Relaxed structures: P63/mmc Ta2AlC(0001) on Pm-3m TiRu(110)

10 cells of Ta2AlC(0001) on 6 of TiRu(110), with [1-100] along [1-11]; the film is strained by −0.1% and −2.2% in the plane and +1.2% along its normal. The learned potential PET-MAD placed the film on the substrate, for up to three pairs of terminations. DFT then relaxed up to 6 Å on each side of the interface, with the rest of the substrate held and the rest of the film rigid, and the same atoms of each slab alone.

The interface (20 Al, 20 C, 36 Ru, 40 Ta and 36 Ti atoms), relaxed in r2SCAN+rVV10:
152
Lattice="3.0636 4.3326 0 -12.2544 8.6652 0 0 0 38.4" pbc="T T F"
Ti -3.058 2.167 6.667
Ti 0.006 2.167 6.667
Ti -9.185 6.499 6.667
Ti -6.122 6.499 6.667
Ti -3.058 6.499 6.667
Ti -9.185 10.832 6.667
Ru -4.587 4.33 6.833
Ru -1.523 4.33 6.833
Ru 1.541 4.33 6.833
Ru -10.714 8.662 6.833
Ru -7.65 8.662 6.833
Ru -4.587 8.662 6.833
Ti -6.123 4.332 8.795
Ti -3.059 4.332 8.795
Ti 0.004 4.332 8.795
Ti -12.25 8.664 8.795
Ti -9.187 8.665 8.795
Ti -6.123 8.665 8.795
Ru -1.529 2.165 8.861
Ru -7.657 6.498 8.861
Ru -4.593 6.498 8.861
Ru -1.529 6.498 8.861
Ru -10.72 10.83 8.861
Ru -7.657 10.83 8.861
Ti -0.002 2.166 11.006
Ru -4.594 4.332 11.032
Ru -1.531 4.332 11.032
Ru 1.533 4.332 11.032
Ti -6.129 6.498 11.006
Ti -3.065 6.498 11.006
Ti -0.002 6.498 11.006
Ru -10.721 8.665 11.032
Ru -7.658 8.665 11.032
Ru -4.594 8.665 11.032
Ti -9.193 10.831 11.006
Ti -6.129 10.831 11.006
Ru -1.542 2.164 13.181
Ru 1.527 2.171 13.17
Ti -3.068 4.333 13.17
Ti -0.005 4.329 13.172
Ti 3.059 4.334 13.168
Ru -7.665 6.501 13.172
Ru -4.601 6.494 13.168
Ru -1.531 6.497 13.178
Ti -9.2 8.67 13.169
Ti -6.13 8.662 13.167
Ti -3.068 8.663 13.166
Ru -7.666 10.833 13.175
Ti -0.013 2.147 15.331
Ru -4.61 4.337 15.328
Ru -1.544 4.33 15.33
Ru 1.518 4.324 15.334
Ti -6.14 6.484 15.333
Ti -3.068 6.518 15.326
Ti -0.01 6.497 15.344
Ru -4.61 8.649 15.316
Ru -10.727 8.688 15.324
Ru -7.669 8.669 15.325
Ti -9.204 10.848 15.34
Ti -6.139 10.833 15.33
Ti -0.011 0.04 17.486
Ru -1.654 2.128 17.542
Ti -0.043 4.18 17.469
Ti -3.1 4.491 17.456
Ru -7.662 6.436 17.492
Ru -4.612 6.518 17.523
Ru -1.434 6.532 17.535
Ti -6.204 8.644 17.494
Ti -3.1 8.61 17.498
Ti -9.105 8.683 17.488
Ru -7.686 10.896 17.485
Ru 1.507 2.136 17.559
Ta -0.424 1.958 19.875
Ta -5.318 5.45 19.919
Ta -2.601 6.707 19.859
Ta -7.792 7.207 19.921
Ta -7.488 10.129 19.902
Ta -9.964 11.901 19.944
Ta -2.89 3.616 19.98
Ta -0.133 5.056 20.001
Ta -4.978 8.479 19.968
Ta -10.337 8.855 19.956
C 0.242 0.353 21.234
C -2.166 2.094 21.243
C 0.56 3.407 21.21
C -4.647 3.825 21.186
C -1.896 5.12 21.196
C -7.075 5.591 21.204
C -4.322 6.859 21.205
C -9.548 7.277 21.185
C -6.762 8.595 21.235
C -9.244 10.305 21.167
Ta -1.166 3.536 22.484
Ta 1.594 4.828 22.492
Ta -3.623 5.267 22.477
Ta -0.883 6.57 22.488
Ta -6.072 7 22.485
Ta -3.314 8.302 22.471
Ta -8.533 8.727 22.476
Ta -5.767 10.039 22.482
Ta -10.979 10.459 22.471
Ta -8.218 11.744 22.477
Al -0.466 1.929 24.723
Al -2.917 3.662 24.723
Al -0.16 4.962 24.723
Al -5.368 5.395 24.723
Al -2.611 6.695 24.723
Al -7.819 7.128 24.723
Al -5.062 8.428 24.723
Al -10.27 8.861 24.723
Al -7.513 10.161 24.723
Al -9.963 11.894 24.723
Ta -1.177 3.529 26.966
Ta 1.58 4.829 26.966
Ta -3.628 5.262 26.966
Ta -0.871 6.562 26.966
Ta -6.079 6.995 26.966
Ta -3.321 8.295 26.966
Ta -8.53 8.728 26.966
Ta -5.772 10.028 26.966
Ta -10.981 10.461 26.966
Ta -8.223 11.761 26.966
C -2.195 2.087 28.25
C 0.562 3.387 28.25
C -4.646 3.82 28.25
C -1.889 5.12 28.25
C -7.097 5.553 28.25
C -4.34 6.853 28.25
C -9.548 7.286 28.25
C -6.79 8.586 28.25
C -11.999 9.019 28.25
C -9.241 10.319 28.25
Ta -0.456 1.949 29.515
Ta -2.907 3.682 29.515
Ta -0.15 4.981 29.515
Ta -5.358 5.415 29.515
Ta -2.601 6.714 29.515
Ta -7.809 7.148 29.515
Ta -5.052 8.447 29.515
Ta -10.26 8.881 29.515
Ta -7.503 10.181 29.515
Ta -9.953 11.913 29.515
Al -1.165 3.536 31.754
Al 1.592 4.836 31.754
Al -3.616 5.269 31.754
Al -0.859 6.569 31.754
Al -6.067 7.002 31.754
Al -3.31 8.302 31.754
Al -8.518 8.735 31.754
Al -5.761 10.035 31.754
Al -10.969 10.468 31.754
Al -8.211 11.768 31.754

The strained slab of P63/mmc Ta2AlC(0001) alone (20 Al, 20 C and 40 Ta atoms), relaxed in r2SCAN+rVV10:
80
Lattice="3.0636 4.3326 0 -12.2544 8.6652 0 0 0 25.6" pbc="T T F"
Ta -0.484 1.955 6.932
Ta 2.274 3.255 6.932
Ta -2.935 3.688 6.932
Ta -0.177 4.988 6.932
Ta -5.385 5.421 6.932
Ta -2.628 6.721 6.932
Ta -7.836 7.154 6.932
Ta -5.079 8.454 6.932
Ta -10.287 8.887 6.932
Ta -7.53 10.187 6.932
C 0.228 0.362 8.158
C -2.223 2.095 8.158
C 0.535 3.395 8.158
C -4.673 3.828 8.158
C -1.916 5.128 8.158
C -7.124 5.561 8.158
C -4.367 6.861 8.158
C -9.575 7.294 8.158
C -6.818 8.594 8.158
C -9.269 10.327 8.158
Ta 1.247 1.803 9.437
Ta -1.204 3.536 9.437
Ta 1.553 4.835 9.437
Ta -3.655 5.269 9.437
Ta -0.898 6.568 9.437
Ta -6.106 7.002 9.437
Ta -3.349 8.301 9.437
Ta -8.557 8.735 9.437
Ta -5.8 10.034 9.437
Ta -8.25 11.768 9.437
Al -0.498 1.933 11.687
Al 2.259 3.232 11.687
Al -2.949 3.666 11.687
Al -0.192 4.965 11.687
Al -5.4 5.399 11.687
Al -2.643 6.698 11.687
Al -7.851 7.132 11.687
Al -5.094 8.431 11.687
Al -10.302 8.865 11.687
Al -7.545 10.164 11.687
Ta 1.242 1.799 13.93
Ta -1.209 3.532 13.93
Ta 1.548 4.832 13.93
Ta -3.66 5.265 13.93
Ta -0.903 6.565 13.93
Ta -6.111 6.998 13.93
Ta -3.354 8.298 13.93
Ta -8.562 8.731 13.93
Ta -5.804 10.031 13.93
Ta -8.255 11.764 13.93
C 0.224 0.357 15.214
C -2.227 2.09 15.214
C 0.53 3.39 15.214
C -4.678 3.823 15.214
C -1.921 5.123 15.214
C -7.129 5.556 15.214
C -4.372 6.856 15.214
C -9.58 7.289 15.214
C -6.823 8.589 15.214
C -9.274 10.322 15.214
Ta -0.488 1.952 16.48
Ta 2.269 3.251 16.48
Ta -2.939 3.685 16.48
Ta -0.182 4.984 16.48
Ta -5.39 5.418 16.48
Ta -2.633 6.718 16.48
Ta -7.841 7.151 16.48
Ta -5.084 8.451 16.48
Ta -10.292 8.884 16.48
Ta -7.535 10.184 16.48
Al 1.254 1.806 18.718
Al -1.197 3.539 18.718
Al 1.56 4.839 18.718
Al -3.648 5.272 18.718
Al -0.891 6.572 18.718
Al -6.099 7.005 18.718
Al -3.342 8.305 18.718
Al -8.55 8.738 18.718
Al -5.793 10.038 18.718
Al -8.244 11.771 18.718

The interface (20 Al, 20 C, 36 Ru, 40 Ta and 36 Ti atoms), relaxed in r2SCAN+rVV10:
152
Lattice="3.0636 4.3326 0 -12.2544 8.6652 0 0 0 38.4" pbc="T T F"
Ti -3.058 2.167 6.772
Ti 0.006 2.167 6.772
Ti -9.185 6.499 6.772
Ti -6.122 6.499 6.772
Ti -3.058 6.499 6.772
Ti -9.185 10.832 6.772
Ru -4.587 4.33 6.939
Ru -1.523 4.33 6.939
Ru 1.541 4.33 6.939
Ru -10.714 8.662 6.939
Ru -7.65 8.662 6.939
Ru -4.587 8.662 6.939
Ti -6.123 4.332 8.9
Ti -3.059 4.332 8.9
Ti 0.004 4.332 8.9
Ti -12.25 8.664 8.9
Ti -9.187 8.665 8.9
Ti -6.123 8.665 8.9
Ru -1.529 2.165 8.967
Ru -7.657 6.498 8.967
Ru -4.593 6.498 8.967
Ru -1.529 6.498 8.967
Ru -10.72 10.83 8.967
Ru -7.657 10.83 8.967
Ti -0.002 2.166 11.112
Ru -4.594 4.332 11.137
Ru -1.531 4.332 11.137
Ru 1.533 4.332 11.137
Ti -6.129 6.498 11.112
Ti -3.065 6.498 11.112
Ti -0.002 6.498 11.112
Ru -10.721 8.665 11.137
Ru -7.658 8.665 11.137
Ru -4.594 8.665 11.137
Ti -9.193 10.831 11.112
Ti -6.129 10.831 11.112
Ti -0.009 0.017 13.265
Ru -1.54 2.184 13.281
Ru 1.52 2.183 13.269
Ti -6.13 4.338 13.281
Ti -3.074 4.345 13.277
Ti -0.002 4.343 13.269
Ru -7.66 6.49 13.276
Ru -4.596 6.503 13.288
Ru -1.54 6.506 13.288
Ti -9.195 8.675 13.26
Ti -6.128 8.658 13.27
Ru -7.662 10.842 13.271
Ti -3.073 2.19 15.428
Ti -0.005 2.196 15.443
Ru 1.525 4.366 15.438
Ru -10.739 8.707 15.416
Ru -7.676 8.657 15.401
Ti -6.133 10.834 15.411
Ti -9.212 10.873 15.42
Ru -4.605 4.349 15.468
Ru -1.538 4.354 15.46
Ti -6.136 6.484 15.457
Ti -3.075 6.526 15.451
Ru -4.611 8.661 15.473
Ti -6.238 8.646 17.543
Ti -9.247 8.738 17.505
Ru -7.665 10.823 17.452
Ru -1.563 2.158 17.59
Ru 1.504 2.271 17.616
Ti -2.987 4.347 17.608
Ti -0.012 4.383 17.589
Ru -7.736 6.538 17.617
Ru -4.561 6.461 17.645
Ru -1.536 6.571 17.585
Ti -12.167 8.687 17.605
Ti -6.242 4.417 17.692
Al -0.174 6.415 19.73
Al -5.871 6.828 19.744
Al -2.927 6.803 19.73
Al -0.561 2.624 19.798
Al 1.762 4.139 19.875
Al -4.502 4.668 19.868
Al -8.092 8.261 19.877
Al -10.528 9.809 19.884
Al -5.4 9.767 19.863
Al -7.892 11.28 19.853
Ta -1.589 4.586 22.006
Ta -6.707 5.007 22.011
Ta -1.867 1.554 22.101
Ta 0.888 2.827 22.119
Ta -4.321 3.235 22.12
Ta -4.041 6.299 22.139
Ta -9.212 6.784 22.13
Ta -6.433 8.099 22.096
Ta -11.702 8.487 22.083
Ta -8.91 9.789 22.116
C -2.568 3.156 23.343
C 0.145 4.447 23.321
C -7.448 6.617 23.326
C -0.133 1.409 23.373
C -5.03 4.867 23.379
C -2.276 6.151 23.357
C -4.704 7.934 23.35
C -9.939 8.364 23.374
C -7.159 9.667 23.372
C -9.621 11.384 23.376
Ta -0.843 3.022 24.622
Ta 1.906 4.317 24.633
Ta -3.28 4.734 24.631
Ta -0.529 6.039 24.623
Ta -5.737 6.486 24.634
Ta -2.98 7.776 24.632
Ta -8.172 8.219 24.639
Ta -5.409 9.522 24.626
Ta -10.644 9.95 24.647
Ta -7.881 11.255 24.646
Al -1.848 1.583 26.876
Al 0.909 2.882 26.876
Al -4.299 3.316 26.876
Al -1.542 4.615 26.876
Al -6.75 5.049 26.876
Al -3.993 6.348 26.876
Al -9.201 6.782 26.876
Al -6.444 8.082 26.876
Al -11.652 8.515 26.876
Al -8.894 9.815 26.876
Ta -0.833 3.017 29.101
Ta 1.924 4.316 29.101
Ta -3.284 4.75 29.101
Ta -0.527 6.049 29.101
Ta -5.735 6.483 29.101
Ta -2.978 7.782 29.101
Ta -8.186 8.216 29.101
Ta -5.428 9.515 29.101
Ta -10.637 9.949 29.101
Ta -7.879 11.248 29.101
C -0.121 1.421 30.389
C -2.572 3.154 30.389
C 0.185 4.454 30.389
C -5.023 4.887 30.389
C -2.265 6.187 30.389
C -7.474 6.62 30.389
C -4.716 7.92 30.389
C -9.925 8.353 30.389
C -7.167 9.653 30.389
C -9.618 11.386 30.389
Ta -1.858 1.564 31.679
Ta 0.899 2.864 31.679
Ta -4.309 3.297 31.679
Ta -1.552 4.597 31.679
Ta -6.76 5.03 31.679
Ta -4.003 6.33 31.679
Ta -9.211 6.763 31.679
Ta -6.454 8.063 31.679
Ta -11.662 8.496 31.679
Ta -8.904 9.796 31.679

The strained slab of P63/mmc Ta2AlC(0001) alone (20 Al, 20 C and 40 Ta atoms), relaxed in r2SCAN+rVV10:
80
Lattice="3.0636 4.3326 0 -12.2544 8.6652 0 0 0 25.6" pbc="T T F"
Al -0.875 3.06 6.9
Al 1.881 4.358 6.899
Al -3.326 4.793 6.899
Al -0.567 6.093 6.9
Al -5.776 6.526 6.899
Al -3.02 7.825 6.9
Al -8.228 8.259 6.9
Al -5.47 9.559 6.899
Al -10.679 9.992 6.9
Al -7.921 11.291 6.899
Ta -1.895 1.621 9.137
Ta 0.862 2.921 9.138
Ta -4.346 3.354 9.138
Ta -1.589 4.654 9.137
Ta -6.797 5.087 9.137
Ta -4.04 6.387 9.138
Ta -9.248 6.82 9.138
Ta -6.491 8.12 9.137
Ta -11.699 8.553 9.137
Ta -8.942 9.853 9.137
C -0.154 1.485 10.409
C -2.605 3.218 10.409
C 0.153 4.518 10.409
C -5.056 4.951 10.409
C -2.298 6.251 10.409
C -7.507 6.684 10.409
C -4.749 7.984 10.409
C -9.958 8.417 10.409
C -7.2 9.717 10.409
C -9.651 11.45 10.409
Ta -0.863 3.082 11.684
Ta 1.894 4.381 11.684
Ta -3.314 4.815 11.684
Ta -0.557 6.114 11.684
Ta -5.765 6.548 11.684
Ta -3.007 7.848 11.684
Ta -8.216 8.281 11.684
Ta -5.458 9.581 11.684
Ta -10.666 10.014 11.684
Ta -7.909 11.314 11.684
Al -1.88 1.646 13.918
Al 0.877 2.946 13.918
Al -4.331 3.379 13.918
Al -1.573 4.679 13.918
Al -6.782 5.112 13.918
Al -4.024 6.412 13.918
Al -9.232 6.845 13.918
Al -6.475 8.145 13.918
Al -11.683 8.578 13.918
Al -8.926 9.878 13.918
Ta -0.865 3.08 16.142
Ta 1.893 4.38 16.142
Ta -3.316 4.813 16.142
Ta -0.558 6.113 16.142
Ta -5.766 6.546 16.142
Ta -3.009 7.846 16.142
Ta -8.217 8.279 16.142
Ta -5.46 9.579 16.142
Ta -10.668 10.012 16.142
Ta -7.911 11.312 16.142
C -0.153 1.485 17.431
C -2.603 3.218 17.431
C 0.154 4.518 17.431
C -5.054 4.951 17.431
C -2.297 6.251 17.431
C -7.505 6.684 17.431
C -4.748 7.984 17.431
C -9.956 8.417 17.431
C -7.199 9.717 17.431
C -9.65 11.45 17.431
Ta -1.89 1.627 18.721
Ta 0.868 2.927 18.721
Ta -4.34 3.36 18.721
Ta -1.583 4.66 18.721
Ta -6.791 5.093 18.721
Ta -4.034 6.393 18.721
Ta -9.242 6.827 18.721
Ta -6.485 8.126 18.721
Ta -11.693 8.559 18.721
Ta -8.936 9.859 18.721
